Relaxed structures from a DFT study of an O vacancy near the interface of amorphous Al2O3 on amorphous InGaZn4O7

They can include metastable forms and reference structures, such as a clean host or a free molecule. Learned potentials proposed many of the starting structures, and made any amorphous part.

A periodic cell (Al52Ga11In11O154Zn44), relaxed in r2SCAN:
272
Lattice="11 0 0 0 11 0 0 0 25.5228" pbc="T T T"
Al 3.648 1.335 0.053
Zn 3.583 4.399 0.056
Zn 0.558 1.302 0.167
O 5.587 3.951 0.162
O 8.537 7.622 0.223
Al 10.688 4.557 0.331
Zn 2.242 6.97 0.395
Zn 10.521 7.888 0.44
Zn 5.131 8.611 0.408
Ga 6.686 0.446 0.531
In 7.416 5.673 0.543
O 7.015 9.661 0.607
O 3.252 8.841 0.774
Zn 8.63 2.306 1.443
O 3 5.597 1.442
O 6.038 7.106 1.464
O 3.979 1.877 1.708
O 10.44 1.547 1.772
O 6.91 1.357 2.116
O 7.759 4.059 2.059
O 10.879 4.456 2.113
O 0.925 7.639 2.053
In 7.776 8.338 2.157
In 5.718 3.181 2.312
Zn 4.436 6.505 2.431
Zn 1.325 5.721 2.59
Zn 2.406 8.928 2.598
O 9.522 9.45 2.826
Zn 10.747 10.94 2.811
O 8.961 6.723 2.958
O 1.701 10.684 3.048
Ga 3.062 0.971 3.068
Zn 0.325 2.759 3.143
O 4.845 4.848 3.362
Zn 10.519 7.819 3.502
O 3.786 7.931 3.634
In 8.986 4.773 3.673
O 6.944 9.519 3.65
O 4.444 0.034 3.834
O 2.165 2.448 3.809
Zn 6.381 0.622 3.875
O 5.709 2.506 4.381
O 1.957 5.525 4.439
O 9.985 3.088 4.532
Zn 5.23 9.002 4.473
Ga 8.662 9.95 4.541
In 3.319 3.917 4.731
O 10.278 0.051 4.806
Zn 5.716 5.743 4.846
O 0.836 8.29 4.905
Zn 2.583 7.321 5.098
O 7.63 5.193 5.33
Zn 0.999 10.269 5.281
O 7.706 0.323 5.396
O 9.039 8.344 5.463
O 6.166 7.421 5.639
Zn 4.296 0.586 5.698
In 0.24 4.917 5.731
Zn 9.405 1.578 5.824
Ga 7.904 6.966 6.037
O 4.664 4.626 6.117
O 2.434 0.289 6.153
In 6.471 3.266 6.201
O 5.011 9.817 6.237
O 1.804 3.662 6.611
In 10.703 7.968 6.74
Zn 1.5 1.73 6.923
O 3.228 7.786 6.858
Zn 6.617 10.827 6.933
O 5.392 1.5 7.048
O 8.178 2.442 7.14
Zn 5.263 8.219 7.323
O 0.749 9.588 7.411
Zn 2.83 9.675 7.394
O 10.707 1.54 7.539
O 0.584 6.25 7.555
O 8.717 7.085 7.754
Zn 4.69 5.125 8
O 6.274 4.071 8.234
Zn 2.357 6.838 8.267
O 6.723 9.623 8.434
Zn 9.692 2.921 8.473
Ga 1.961 3.876 8.483
Zn 4.226 1.222 8.571
O 5.583 6.781 8.567
Zn 0.068 10.94 8.617
Zn 6.991 2.349 8.782
O 2.563 2.161 8.858
Zn 7.291 5.661 8.919
O 3.842 10.335 8.934
Zn 10.285 5.741 9.002
O 3.117 5.141 9.128
O 8.809 4.521 9.321
In 8.294 8.595 9.313
O 0.411 4.005 9.434
O 9.557 10.2 9.675
O 5.694 1.405 9.942
O 2.398 7.745 9.912
O 8.574 2.079 10.054
Zn 5.677 10.273 10.081
O 1.172 0.007 10.245
O 10.43 7.182 10.298
Zn 5.488 7.303 10.419
O 7.509 7.07 10.478
In 2.845 9.644 10.705
Ga 8.59 0.416 10.809
In 2.15 1.743 10.947
Ga 8.438 3.702 11.089
Ga 1.081 7.294 11.084
Zn 3.459 5.136 11.206
O 6.614 3.935 11.326
O 4.775 8.886 11.271
O 7.263 10.272 11.252
Ga 5.417 2.508 11.381
Zn 0.429 4.409 11.384
Zn 10.805 10.03 11.408
O 3.716 3.216 11.518
O 3.477 0.354 11.814
O 9.62 4.944 11.838
Zn 8.989 6.953 11.772
O 4.926 6.155 11.958
O 1.703 5.789 12.057
O 1.195 8.854 12.058
O 9.772 0.449 12.199
O 0.74 2.675 12.174
O 9.402 8.666 12.66
Zn 6.471 5.324 12.76
O 8.449 2.655 12.864
Zn 4.732 7.86 12.992
Zn 7.745 9.597 13.009
O 5.65 1.626 13.102
Ga 10.185 2.014 13.143
Al 4.128 0.546 13.41
O 8.006 6.238 13.607
Zn 0.011 8.6 13.698
Zn 9.668 5.281 13.795
O 3.003 7.541 13.874
Zn 4.31 3.285 14.036
Al 2.001 6.077 14.018
Ga 7.113 2.432 14.1
Zn 1.59 2.673 14.138
O 6.348 8.33 14.095
O 2.715 4.43 14.22
O 0.212 6.675 14.219
O 3.221 1.672 14.311
O 6.181 4.081 14.316
O 4.23 9.989 14.322
O 0.21 1.248 14.416
O 10.505 3.717 14.391
O 7.208 10.649 14.584
O 1.24 9.628 14.844
Al 2.86 8.927 14.94
Al 7.574 7.318 14.967
Al 5.791 9.764 15.243
Al 0.365 0 15.557
O 7.799 1.893 15.749
O 9.053 7.814 15.842
O 9.71 10.414 15.945
Al 8.128 0.184 15.962
Al 5.89 4.777 16.045
O 4.339 5.697 15.992
O 1.814 6.012 15.977
Al 0.175 6.713 16.047
O 4.593 3.254 16.143
Al 10.752 3.76 16.108
Al 2.956 4.436 16.131
O 1.488 3.249 16.25
O 6.813 6.374 16.219
O 5.328 0.157 16.543
O 10.104 5.407 16.581
O 3.191 8.417 16.586
O 6.384 8.903 16.686
O 7.392 4.15 16.972
Al 9.729 8.963 16.969
O 0.892 0.528 17.07
Al 4.831 1.784 17.082
O 0.331 8.191 17.067
O 9.844 2.85 17.244
Al 3.505 6.492 17.393
Al 1.613 1.991 17.525
Al 7.953 2.522 17.52
Al 8.546 5.361 17.532
O 7.739 0.026 17.715
Al 6.421 7.454 17.782
Al 1.923 8.651 17.825
O 3.283 1.524 17.923
O 3.06 4.724 17.917
Al 6.084 10.247 17.967
O 6.158 2.322 18.189
O 5.021 6.552 18.419
O 7.779 6.593 18.559
O 2.417 7.191 18.619
O 9.473 9.429 18.669
O 2.22 10.031 18.838
O 1.089 2.93 18.922
O 8.773 1.9 19.105
Al 10.191 3.062 19.105
O 9.175 4.571 19.088
O 5.984 8.816 19.062
Al 8.938 0.138 19.243
Al 3.331 0.341 19.245
O 5.089 0.118 19.326
Al 2.505 4.177 19.471
Al 5.737 3.08 19.708
O 6.45 4.676 20.042
O 3.934 3.085 20.08
O 1.132 5.28 20.07
Al 8.183 5.615 20.143
Al 5.19 5.919 20.06
O 0.726 8.401 20.144
Al 9.999 8.504 20.066
O 10.681 0.24 20.265
Al 2.018 6.951 20.328
Al 1.19 10.132 20.422
O 9.329 6.993 20.461
O 3.569 5.565 20.621
Al 5.038 8.637 20.553
O 7.763 10.789 20.566
O 2.458 0.415 20.792
Al 6.109 0.326 20.863
O 10.527 3.008 20.951
O 3.309 8.33 20.969
O 5.897 2.049 21.136
O 5.861 7.149 21.164
Al 0.574 4.338 21.423
Al 10.753 1.406 21.68
O 9.531 9.175 21.66
O 5.313 9.96 21.667
Al 4.236 2.601 21.822
O 2.195 3.734 22.037
O 8.387 5.516 22.009
O 1.835 6.63 22.137
Al 9.042 7.266 22.192
Al 8.401 10.451 22.248
O 0.965 10.046 22.36
Al 3.287 5.322 22.494
Al 2.365 0.295 22.587
O 9.254 1.085 22.55
Al 2.976 8.056 22.745
O 3.973 1.127 22.777
O 4.703 4.054 22.778
O 1.085 1.593 22.944
O 6.847 0.299 23.004
O 10.796 4.801 22.958
Al 5.971 7.212 23.047
O 7.646 7.9 23.013
O 4.214 6.813 23.135
Al 8.973 4.54 23.317
O 10.445 7.473 23.282
O 7.558 3.341 23.37
Al 10.625 9.29 23.378
Al 5.087 10.541 23.399
O 3.275 9.825 23.487
Al 7.914 1.628 23.567
Al 0.833 6.338 23.665
Al 1.681 3.245 23.78
Al 6.032 4.171 23.933
O 8.96 9.894 23.926
O 2.293 5.072 24.08
O 6.518 5.839 24.115
O 5.77 8.83 24.104
O 1.957 7.845 24.235
Al 7.711 8.816 24.585
O 3.077 2.737 24.762
Al 2.144 9.554 25.012
O 5.079 0.39 25.102
O 0.422 3.147 25.089
O 9.07 4.688 25.104
O 0.314 9.523 25.084
O 8.03 1.458 25.29
O 0.342 6.13 25.425
O 2.201 0.311 25.494

A periodic cell (Al52Ga11In11O154Zn44, charge +2), relaxed in r2SCAN:
272
Lattice="11 0 0 0 11 0 0 0 25.5228" pbc="T T T"
Al 3.647 1.412 0.045
O 8.189 7.717 0.046
Zn 3.565 4.496 0.059
Zn 0.556 1.323 0.171
O 5.61 4.04 0.18
Al 10.7 4.536 0.334
Zn 5.067 8.663 0.343
Ga 6.638 0.515 0.52
Zn 2.208 7.103 0.46
O 6.922 9.746 0.557
In 7.225 5.671 0.655
O 3.24 8.963 0.795
O 5.861 7.202 1.403
Zn 10.791 8.932 1.368
Zn 8.644 2.205 1.497
O 2.932 5.637 1.464
O 4.005 1.909 1.714
O 10.508 1.693 1.864
In 7.676 8.393 2.043
O 7.78 3.868 2.077
O 10.864 4.591 2.107
O 1.097 7.746 2.057
O 6.895 1.286 2.17
In 5.751 3.13 2.313
O 8.463 6.483 2.315
Zn 4.393 6.501 2.425
O 9.467 9.642 2.569
Zn 1.277 5.909 2.671
Zn 2.538 8.979 2.703
Zn 10.726 0.14 2.954
Ga 3.085 0.992 3.055
Zn 0.452 2.976 3.116
O 1.685 10.732 3.061
O 4.964 4.863 3.322
In 8.962 4.9 3.49
O 6.968 9.471 3.641
O 3.845 7.895 3.692
O 2.206 2.478 3.808
O 4.404 10.992 3.837
Zn 6.34 0.535 3.903
O 5.603 2.473 4.409
O 2.004 5.471 4.47
Zn 5.32 8.871 4.533
Ga 8.698 9.834 4.454
O 10.307 3.692 4.614
In 3.503 3.868 4.643
Zn 5.88 5.696 4.827
O 10.274 10.98 4.866
O 1.05 8.328 4.979
Zn 1.139 10.234 5.114
Zn 2.678 7.31 5.169
O 7.836 5.28 5.267
O 9.097 8.217 5.271
O 7.713 0.17 5.426
Zn 4.251 0.451 5.731
O 6.2 7.365 5.716
In 0.571 4.724 5.834
O 4.75 4.632 6.081
Ga 7.953 6.999 6.08
O 2.409 0.182 6.213
Zn 9.332 1.181 6.163
O 5.022 9.721 6.24
In 6.407 3.127 6.26
In 10.75 8.04 6.597
O 1.977 3.492 6.711
O 3.283 7.671 6.96
Zn 6.588 10.709 6.975
O 5.371 1.381 7.058
Zn 1.536 1.581 7.094
O 8.182 2.389 7.153
O 0.499 6.15 7.33
Zn 5.267 8.164 7.412
Zn 2.754 9.549 7.484
O 10.7 1.45 7.628
O 0.76 9.448 7.645
O 8.893 7.182 7.701
Zn 4.669 5.106 7.965
O 6.204 3.953 8.25
Zn 2.28 6.75 8.283
Zn 9.73 2.894 8.548
O 6.724 9.513 8.474
Zn 4.243 1.129 8.628
Ga 2.025 3.764 8.591
O 5.612 6.683 8.613
Zn 0.082 10.845 8.75
Zn 7.022 2.299 8.842
O 2.556 2.042 8.948
Zn 10.2 5.78 8.921
O 3.846 10.246 8.953
O 3.119 5.104 9.135
Zn 7.17 5.504 9.094
O 8.788 4.497 9.302
In 8.355 8.533 9.34
O 0.389 4.031 9.357
O 9.52 10.191 9.737
O 2.346 7.696 9.895
O 5.714 1.359 9.963
O 8.6 2.06 10.088
Zn 5.677 10.209 10.133
O 10.4 7.166 10.254
Zn 5.491 7.267 10.45
O 1.172 10.969 10.357
O 7.513 7.024 10.493
In 2.835 9.581 10.739
Ga 8.566 0.398 10.868
In 2.173 1.68 11.069
Ga 8.45 3.677 11.133
Ga 1.038 7.267 11.083
O 6.617 3.942 11.283
Zn 0.419 4.397 11.342
Zn 3.449 5.121 11.259
O 4.758 8.825 11.289
O 7.232 10.269 11.309
Ga 5.425 2.495 11.384
O 3.721 3.196 11.501
Zn 10.782 10.015 11.508
O 3.551 0.297 11.806
O 9.626 4.941 11.829
Zn 8.982 6.931 11.797
O 1.683 5.767 12.045
O 4.93 6.121 11.986
O 1.186 8.804 12.077
O 0.712 2.679 12.153
O 9.736 0.436 12.267
O 9.417 8.648 12.66
Zn 6.484 5.306 12.775
O 8.447 2.669 12.87
Zn 4.749 7.826 13.028
Zn 7.761 9.581 13.041
O 5.671 1.629 13.102
Ga 10.185 2.018 13.171
Al 4.166 0.532 13.412
O 8.021 6.226 13.61
Zn 0.012 8.576 13.736
Zn 9.686 5.272 13.8
O 3.005 7.534 13.872
Al 2.002 6.075 14.028
Ga 7.116 2.429 14.113
Zn 4.317 3.283 14.05
O 6.364 8.32 14.105
O 3.218 1.675 14.247
Zn 1.589 2.693 14.16
O 2.718 4.432 14.218
O 0.215 6.654 14.228
O 6.188 4.077 14.32
O 4.244 9.981 14.325
O 0.252 1.239 14.398
O 10.5 3.696 14.397
O 7.214 10.653 14.589
Al 2.869 8.925 14.935
O 1.248 9.623 14.851
Al 7.596 7.313 14.971
Al 5.802 9.764 15.243
Al 0.381 0.005 15.559
O 7.819 1.901 15.747
O 9.078 7.821 15.831
O 9.722 10.422 15.936
Al 8.142 0.192 15.959
Al 5.899 4.782 16.048
O 4.354 5.705 15.984
O 1.828 6.024 15.984
O 4.587 3.254 16.139
Al 10.747 3.764 16.116
Al 2.967 4.445 16.137
Al 0.181 6.712 16.061
O 6.85 6.371 16.233
O 1.489 3.265 16.254
O 5.331 0.17 16.53
O 10.098 5.41 16.574
O 3.209 8.423 16.58
O 6.401 8.913 16.685
O 7.39 4.149 16.975
Al 9.744 8.974 16.963
O 0.89 0.543 17.074
Al 4.832 1.791 17.09
O 0.34 8.196 17.074
O 9.85 2.848 17.252
Al 3.511 6.515 17.377
Al 1.603 2.01 17.532
Al 7.957 2.526 17.522
Al 8.526 5.388 17.513
O 7.745 0.048 17.712
Al 6.428 7.477 17.787
Al 1.938 8.669 17.812
O 3.277 1.55 17.924
O 3.073 4.745 17.917
Al 6.088 10.261 17.946
O 6.161 2.335 18.192
O 5.027 6.573 18.405
O 7.785 6.623 18.565
O 2.433 7.217 18.616
O 9.487 9.453 18.662
O 2.219 10.05 18.83
O 1.087 2.956 18.932
O 8.771 1.92 19.118
Al 10.184 3.089 19.103
O 9.171 4.595 19.077
O 5.985 8.846 19.061
Al 8.948 0.159 19.23
Al 3.325 0.359 19.231
O 5.085 0.148 19.283
Al 2.504 4.201 19.463
Al 5.749 3.114 19.7
O 6.454 4.709 20.046
Al 5.188 5.948 20.044
O 3.947 3.123 20.081
O 1.139 5.317 20.066
Al 8.189 5.645 20.127
Al 10.021 8.527 20.05
O 0.741 8.428 20.157
O 10.687 0.259 20.274
Al 2.029 6.985 20.318
Al 1.197 10.155 20.413
O 9.355 7.014 20.451
Al 5.032 8.681 20.548
O 3.569 5.604 20.623
O 7.772 10.806 20.559
O 2.456 0.431 20.789
Al 6.112 0.355 20.781
O 10.514 3.046 20.956
O 3.306 8.383 20.976
O 5.911 2.066 21.129
O 5.833 7.182 21.153
Al 0.571 4.373 21.408
O 5.3 10.039 21.635
Al 10.75 1.442 21.67
O 9.561 9.183 21.668
Al 4.257 2.636 21.808
O 2.191 3.776 22.031
O 8.367 5.587 22.013
O 1.83 6.692 22.131
Al 9 7.347 22.149
Al 8.412 10.477 22.227
O 0.957 10.079 22.405
O 9.26 1.111 22.55
Al 3.305 5.354 22.474
Al 2.357 0.341 22.575
Al 2.969 8.113 22.745
O 3.956 1.186 22.777
O 4.716 4.083 22.777
O 1.085 1.633 22.939
O 7.59 8.032 22.908
O 10.8 4.851 22.952
Al 5.95 7.245 23.019
O 6.873 0.3 23.059
O 4.193 6.855 23.144
Al 8.972 4.593 23.292
O 7.595 3.376 23.414
O 10.396 7.489 23.356
Al 10.622 9.353 23.419
Al 5.069 10.628 23.359
O 3.266 9.89 23.486
Al 7.935 1.646 23.586
Al 0.92 6.35 23.649
Al 1.682 3.273 23.759
Al 6.051 4.228 23.918
O 8.968 9.932 23.928
O 5.703 8.901 24.044
O 2.304 5.112 24.06
O 6.523 5.892 24.095
O 1.92 7.923 24.245
Al 7.553 8.987 24.468
O 3.064 2.821 24.791
Al 2.176 9.64 25.01
O 5.066 0.497 25.062
O 0.385 3.144 25.069
O 9.093 4.916 25.085
Zn 9.785 6.994 25.207
O 0.319 9.677 25.163
O 8.041 1.483 25.318
O 0.406 6.096 25.414
O 2.213 0.387 25.52

A periodic cell (Al52Ga11In11O154Zn44, charge +2), relaxed in r2SCAN:
272
Lattice="11 0 0 0 11 0 0 0 25.5228" pbc="T T T"
O 2.223 0.331 0.048
Zn 0.545 1.297 0.048
Zn 3.621 4.423 0.027
Al 3.66 1.365 0.074
O 5.604 3.989 0.14
Al 10.695 4.61 0.222
O 8.55 7.686 0.197
Zn 2.331 6.972 0.298
Zn 10.546 7.933 0.321
Zn 5.17 8.637 0.401
Ga 6.696 0.496 0.476
In 7.416 5.757 0.452
O 7.029 9.71 0.608
O 3.299 8.867 0.736
Zn 8.654 2.324 1.365
O 3.055 5.642 1.415
O 6.096 7.159 1.501
O 10.482 1.6 1.729
O 4.051 1.911 1.724
O 7.78 4.133 1.928
O 10.885 4.548 2.003
O 1 7.718 1.972
O 6.949 1.387 2.062
In 7.842 8.446 2.137
In 5.779 3.226 2.313
Zn 4.513 6.462 2.431
Zn 1.363 5.794 2.507
Zn 2.493 8.95 2.535
Zn 10.835 0.032 2.787
O 9.072 6.883 2.913
O 9.577 9.568 2.876
Zn 0.429 2.853 2.98
Ga 3.158 1.036 3.098
O 1.818 10.704 3.114
O 4.793 4.784 3.413
In 9.089 4.881 3.366
Zn 10.645 7.942 3.379
O 3.873 7.95 3.619
O 7.053 9.591 3.736
O 2.159 2.457 3.788
O 4.592 0.254 3.943
Zn 6.569 0.682 3.882
O 6.446 2.641 4.31
O 10.17 3.343 4.367
O 1.782 5.645 4.391
Zn 5.32 8.983 4.416
Ga 8.795 9.979 4.62
O 10.412 0.127 4.809
O 0.908 8.375 4.833
In 2.891 4.01 4.921
Zn 5.512 5.596 4.956
Zn 2.599 7.307 5.022
Zn 1.175 10.329 5.147
O 8.596 5.403 5.386
O 7.87 0.322 5.613
O 6.248 7.155 5.648
O 9.129 8.462 5.676
Zn 4.38 0.471 5.83
Zn 9.566 1.39 6.01
O 4.52 4.382 6.135
In 10.366 4.356 6.149
Ga 8.034 7.014 6.058
O 2.512 0.244 6.241
In 6.721 3.05 6.246
O 5.173 9.702 6.199
O 1.479 3.558 6.641
In 10.94 7.89 6.654
O 3.197 7.764 6.804
O 8.806 2.983 6.863
Zn 6.714 10.678 7.024
O 5.568 1.417 7.122
Zn 1.503 1.58 7.107
O 0.067 5.953 7.296
Zn 5.361 8.137 7.306
O 0.787 9.516 7.47
Zn 2.777 9.594 7.491
O 10.702 1.376 7.72
O 8.429 6.994 7.885
Zn 4.665 4.865 7.996
O 6.397 4.074 8.069
Ga 1.84 3.873 8.466
Zn 3.033 6.864 8.452
O 6.666 9.463 8.502
Zn 4.228 1.196 8.585
O 5.255 6.691 8.609
Zn 9.736 2.807 8.701
Zn 0.046 10.749 8.719
O 2.55 2.166 8.843
Zn 7.261 5.705 8.917
Zn 10.111 5.728 9.024
O 3.821 10.319 8.963
O 3.09 5.027 9.134
Zn 6.814 2.633 9.197
O 0.31 3.995 9.444
In 8.308 8.523 9.394
O 8.689 4.455 9.45
O 9.491 10.165 9.743
O 2.204 7.831 9.796
O 5.587 1.392 10.019
O 8.468 2.031 10.068
Zn 5.61 10.195 10.107
O 10.292 7.195 10.255
O 1.139 10.986 10.318
O 7.401 7.012 10.524
Zn 5.44 7.245 10.481
Ga 8.501 0.373 10.843
In 2.788 9.628 10.772
In 2.1 1.725 10.969
Ga 0.966 7.296 11.017
Ga 8.38 3.706 11.208
O 6.507 3.847 11.277
Zn 3.381 5.078 11.342
O 4.682 8.82 11.29
O 7.168 10.245 11.284
Zn 0.365 4.409 11.417
Ga 5.286 2.421 11.512
O 3.615 3.177 11.538
Zn 10.747 10.052 11.515
Zn 8.896 6.933 11.841
O 3.452 0.35 11.851
O 9.576 4.968 11.893
O 1.629 5.811 11.999
O 4.864 6.107 12.004
O 1.122 8.811 12.049
O 9.679 0.464 12.227
O 0.665 2.667 12.155
O 9.35 8.665 12.657
Zn 6.411 5.288 12.785
O 8.383 2.664 12.877
Zn 4.698 7.829 13.047
Zn 7.692 9.59 13.042
O 5.598 1.584 13.181
Ga 10.134 2.02 13.178
Al 4.062 0.519 13.472
O 7.946 6.223 13.622
Zn 10.956 8.58 13.721
Zn 9.618 5.276 13.86
O 2.947 7.534 13.864
Al 1.937 6.083 14.03
Ga 7.066 2.415 14.144
Zn 4.264 3.271 14.138
O 6.316 8.335 14.104
Zn 1.544 2.671 14.15
O 2.665 4.434 14.186
O 0.149 6.66 14.199
O 6.141 4.066 14.322
O 0.204 1.209 14.377
O 3.167 1.665 14.351
O 10.444 3.675 14.397
O 4.192 9.965 14.352
O 7.173 10.668 14.588
O 1.205 9.608 14.839
Al 7.542 7.324 14.986
Al 2.82 8.902 14.956
Al 5.767 9.777 15.265
Al 0.341 10.989 15.555
O 7.8 1.899 15.751
O 9.063 7.791 15.822
O 1.741 6.004 15.944
O 9.682 10.399 15.924
Al 8.113 0.187 15.964
O 4.295 5.706 15.969
Al 0.105 6.722 16.04
Al 10.716 3.748 16.118
Al 2.889 4.475 16.133
Al 5.854 4.787 16.067
O 1.456 3.254 16.241
O 4.574 3.267 16.165
O 6.769 6.384 16.223
O 5.31 0.162 16.548
O 10.057 5.392 16.554
O 3.17 8.393 16.591
O 6.437 8.926 16.682
O 7.368 4.151 16.973
Al 9.706 8.961 16.967
O 0.858 0.538 17.061
Al 4.812 1.791 17.099
O 0.306 8.187 17.07
O 9.82 2.839 17.257
Al 3.516 6.515 17.4
Al 1.587 1.995 17.525
Al 7.932 2.516 17.538
Al 8.526 5.353 17.539
O 7.731 0.077 17.716
Al 6.42 7.474 17.785
Al 1.897 8.646 17.837
O 3.26 1.538 17.917
O 3.032 4.754 17.903
Al 6.09 10.273 17.975
O 6.142 2.334 18.192
O 5.028 6.55 18.407
O 7.785 6.616 18.544
O 2.418 7.196 18.619
O 9.447 9.451 18.654
O 2.219 10.048 18.813
O 1.072 2.95 18.915
O 5.958 8.831 19.042
O 8.747 1.929 19.137
Al 10.175 3.076 19.116
O 9.171 4.591 19.088
Al 8.935 0.166 19.245
Al 3.327 0.352 19.228
O 5.085 0.14 19.32
Al 2.491 4.192 19.454
Al 5.737 3.113 19.703
O 6.452 4.707 20.038
Al 9.996 8.53 20.044
O 3.93 3.126 20.062
O 1.133 5.298 20.065
Al 8.182 5.647 20.134
Al 5.188 5.944 20.06
O 0.723 8.425 20.102
O 10.678 0.265 20.239
Al 2.016 6.968 20.319
O 9.333 7.021 20.449
Al 1.189 10.155 20.392
Al 5.021 8.673 20.539
O 3.566 5.602 20.622
O 7.745 10.797 20.55
O 2.447 0.451 20.764
Al 6.1 0.359 20.86
O 10.527 3.03 20.959
O 3.293 8.373 20.951
O 5.888 2.083 21.129
O 5.851 7.189 21.149
Al 0.58 4.359 21.414
O 9.539 9.209 21.64
Al 10.759 1.421 21.664
O 5.299 9.989 21.66
Al 4.224 2.641 21.803
O 2.197 3.751 22.035
O 8.371 5.562 21.992
O 1.832 6.669 22.124
Al 9.04 7.305 22.176
Al 8.392 10.472 22.224
O 0.977 10.067 22.318
O 9.251 1.104 22.514
Al 3.294 5.365 22.484
Al 2.372 0.32 22.551
Al 2.964 8.109 22.721
O 3.966 1.167 22.758
O 4.696 4.09 22.767
O 10.797 4.858 22.932
O 6.839 0.334 22.98
O 1.086 1.596 22.955
Al 5.962 7.267 23.019
O 7.642 7.947 22.988
O 4.204 6.873 23.127
O 7.559 3.379 23.335
Al 8.979 4.567 23.262
O 10.438 7.524 23.28
Al 10.626 9.344 23.332
Al 5.08 10.588 23.383
Al 7.912 1.666 23.513
O 3.271 9.876 23.48
Al 0.827 6.384 23.624
Al 1.703 3.265 23.767
Al 6.037 4.205 23.902
O 8.961 9.937 23.903
O 2.308 5.107 24.072
O 6.49 5.886 24.079
O 5.783 8.878 24.1
O 1.944 7.905 24.212
Al 7.711 8.867 24.554
O 3.07 2.756 24.784
O 0.407 3.169 25.037
O 9.073 4.761 25.037
O 0.322 9.614 25.041
Al 2.159 9.601 25.002
O 5.082 0.432 25.084
O 8.053 1.486 25.234
O 0.369 6.183 25.386
